Relaxed crystal structures

Cd3SeI4 (P1), relaxed in HSE06:
{"group": "P1", "cell": {"a": 7.75, "b": 7.886, "c": 6.386, "alpha": 66.23, "beta": 65.39, "gamma": 81.72}, "sites": [["Cd", "1a", 0.968, 0.011, 0.011], ["Cd", "1a", 0.4341, 0.1976, 0.1501], ["Cd", "1a", 0.6237, 0.814, 0.8202], ["Se", "1a", 0.7196, 0.1168, 0.8142], ["I", "1a", 0.305, 0.8986, 0.6526], ["I", "1a", 0.1009, 0.3019, 0.0589], ["I", "1a", 0.8985, 0.6939, 0.4515], ["I", "1a", 0.4975, 0.4939, 0.2582]]}

AgCd3SeI5 (Cm), relaxed in HSE06:
{"group": "Cm", "cell": {"a": 7.828, "b": 13.559, "c": 7.779, "beta": 108.28}, "sites": [["Se", "2a", 0, 0, 0], ["Cd", "4b", 0.8873, 0.1519, 0.1396], ["Cd", "2a", 0.8549, 0, 0.6389], ["Ag", "2a", 0.3572, 0, 0.1504], ["I", "4b", 0.0003, 0.3302, 1.0017], ["I", "2a", 0.4838, 0, 0.5274], ["I", "4b", 0.4953, 0.3308, 0.515]]}

NaCd3SeI5 (Cm), relaxed in HSE06:
{"group": "Cm", "cell": {"a": 8.036, "b": 13.993, "c": 7.72, "beta": 105.4}, "sites": [["Se", "2a", 0, 0, 0], ["Cd", "4b", 0.8982, 0.149, 0.1455], ["Cd", "2a", 0.8531, 0, 0.6476], ["Na", "2a", 0.3738, 0, 0.1387], ["I", "4b", 0.033, 0.317, 1.008], ["I", "2a", 0.4989, 0, 0.5434], ["I", "4b", 0.496, 0.3362, 0.5179]]}

AgCd3SeI5 (Cm), relaxed in HSE06:
{"group": "Cm", "cell": {"a": 16.687, "b": 4.472, "c": 11.25, "beta": 100.62}, "sites": [["I", "2a", 0, 0, 0], ["Cd", "2a", 0.0099, 0, 0.252], ["I", "2a", 0.1733, 0, 0.3808], ["Cd", "2a", 0.2848, 0, 0.2249], ["Se", "2a", 0.4414, 0, 0.3204], ["Cd", "2a", 0.4542, 0, 0.5631], ["I", "2a", 0.612, 0, 0.6887], ["Ag", "2a", 0.5839, 0, 0.924], ["I", "2a", 0.7541, 0, 0.0627], ["I", "2a", 0.8629, 0, 0.6163]]}

NaCd3SeI5 (Cm), relaxed in HSE06:
{"group": "Cm", "cell": {"a": 16.72, "b": 4.504, "c": 11.836, "beta": 102.53}, "sites": [["I", "2a", 0, 0, 0], ["Cd", "2a", 0.0201, 0, 0.241], ["I", "2a", 0.1858, 0, 0.3667], ["Cd", "2a", 0.2958, 0, 0.2208], ["Se", "2a", 0.4547, 0, 0.3079], ["Cd", "2a", 0.474, 0, 0.5393], ["I", "2a", 0.6309, 0, 0.669], ["Na", "2a", 0.5856, 0, 0.9], ["I", "2a", 0.7625, 0, 0.0667], ["I", "2a", 0.8837, 0, 0.5905]]}

NaI (F-43m), relaxed in HSE06:
{"group": "F-43m", "cell": {"a": 7.136}, "sites": [["Na", "4a", 0, 0, 0], ["I", "4c", 0.25, 0.25, 0.25]]}

Cd3Se3I4 (Pm), relaxed in HSE06:
{"group": "Pm", "cell": {"a": 11.258, "b": 4.416, "c": 9.265, "beta": 101.28}, "sites": [["Cd", "1a", 0, 0, 0], ["I", "1a", 0.7573, 0, 0.0455], ["Cd", "1a", 0.7856, 0, 0.3548], ["I", "1a", 0.5576, 0, 0.4456], ["Cd", "1a", 0.3821, 0, 0.1875], ["I", "1a", 0.1577, 0, 0.2788], ["Se", "1b", 0.0335, 0.5, 0.8505], ["I", "1b", 0.3941, 0.5, 0.0009], ["Se", "1b", 0.9028, 0.5, 0.4653], ["Se", "1b", 0.841, 0.5, 0.694]]}

HgCd3Se2I4 (Pm), relaxed in HSE06:
{"group": "Pm", "cell": {"a": 11.561, "b": 4.455, "c": 8.252, "beta": 86.26}, "sites": [["Cd", "1a", 0, 0, 0], ["I", "1a", 0.7537, 0, 0.007], ["Cd", "1a", 0.7135, 0, 0.3592], ["I", "1a", 0.4798, 0, 0.473], ["Cd", "1a", 0.3595, 0, 0.1872], ["I", "1a", 0.1233, 0, 0.2934], ["Se", "1b", 0.0778, 0.5, 0.8494], ["I", "1b", 0.418, 0.5, -0.0106], ["Se", "1b", 0.8323, 0.5, 0.3893], ["Hg", "1b", 0.9413, 0.5, 0.6343]]}

Cd3C2Se2I4 (Pm), relaxed in HSE06:
{"group": "Pm", "cell": {"a": 11.568, "b": 4.446, "c": 9.208, "beta": 96.4}, "sites": [["Cd", "1a", 0, 0, 0], ["I", "1a", 0.7603, 0, 0.0225], ["Cd", "1a", 0.7527, 0, 0.3334], ["I", "1a", 0.5351, 0, 0.4372], ["Cd", "1a", 0.381, 0, 0.1762], ["I", "1a", 0.1571, 0, 0.2638], ["Se", "1b", 0.0718, 0.5, 0.8723], ["I", "1b", 0.4269, 0.5, 0.0031], ["Se", "1b", 0.8801, 0.5, 0.3803], ["C", "1b", 0.9321, 0.5, 0.5743], ["C", "1b", 0.9808, 0.5, 0.6977]]}

Cd3SeS2I4 (Pm), relaxed in HSE06:
{"group": "Pm", "cell": {"a": 11.319, "b": 4.342, "c": 9, "beta": 101.71}, "sites": [["Cd", "1a", 0, 0, 0], ["I", "1a", 0.7589, 0, 0.0499], ["Cd", "1a", 0.7862, 0, 0.3668], ["I", "1a", 0.5574, 0, 0.4554], ["Cd", "1a", 0.3837, 0, 0.1866], ["I", "1a", 0.1615, 0, 0.2826], ["S", "1b", 0.0186, 0.5, 0.8543], ["I", "1b", 0.3955, 0.5, 0.9914], ["S", "1b", 0.8891, 0.5, 0.4766], ["Se", "1b", 0.8379, 0.5, 0.7018]]}

Cd2SeS2I2 (Amm2), relaxed in HSE06:
{"group": "Amm2", "cell": {"a": 4.3, "b": 16.709, "c": 7.247}, "sites": [["Se", "2b", 0.5, 0, 0], ["S", "4e", 0.5, 0.102, 0.8038], ["Cd", "4d", 0, 0.1724, 0.905], ["I", "4d", 0, 0.1659, 0.2995]]}

Cd3TeSe2I4 (Pm), relaxed in HSE06:
{"group": "Pm", "cell": {"a": 11.278, "b": 4.43, "c": 9.512, "beta": 100.62}, "sites": [["Cd", "1a", 0, 0, 0], ["I", "1a", 0.7576, 0, 0.0485], ["Cd", "1a", 0.7845, 0, 0.3497], ["I", "1a", 0.5524, 0, 0.4319], ["Cd", "1a", 0.3796, 0, 0.1802], ["I", "1a", 0.1556, 0, 0.2704], ["Se", "1b", 0.0316, 0.5, 0.8545], ["I", "1b", 0.3957, 0.5, 0.0005], ["Se", "1b", 0.8978, 0.5, 0.4581], ["Te", "1b", 0.8238, 0.5, 0.695]]}
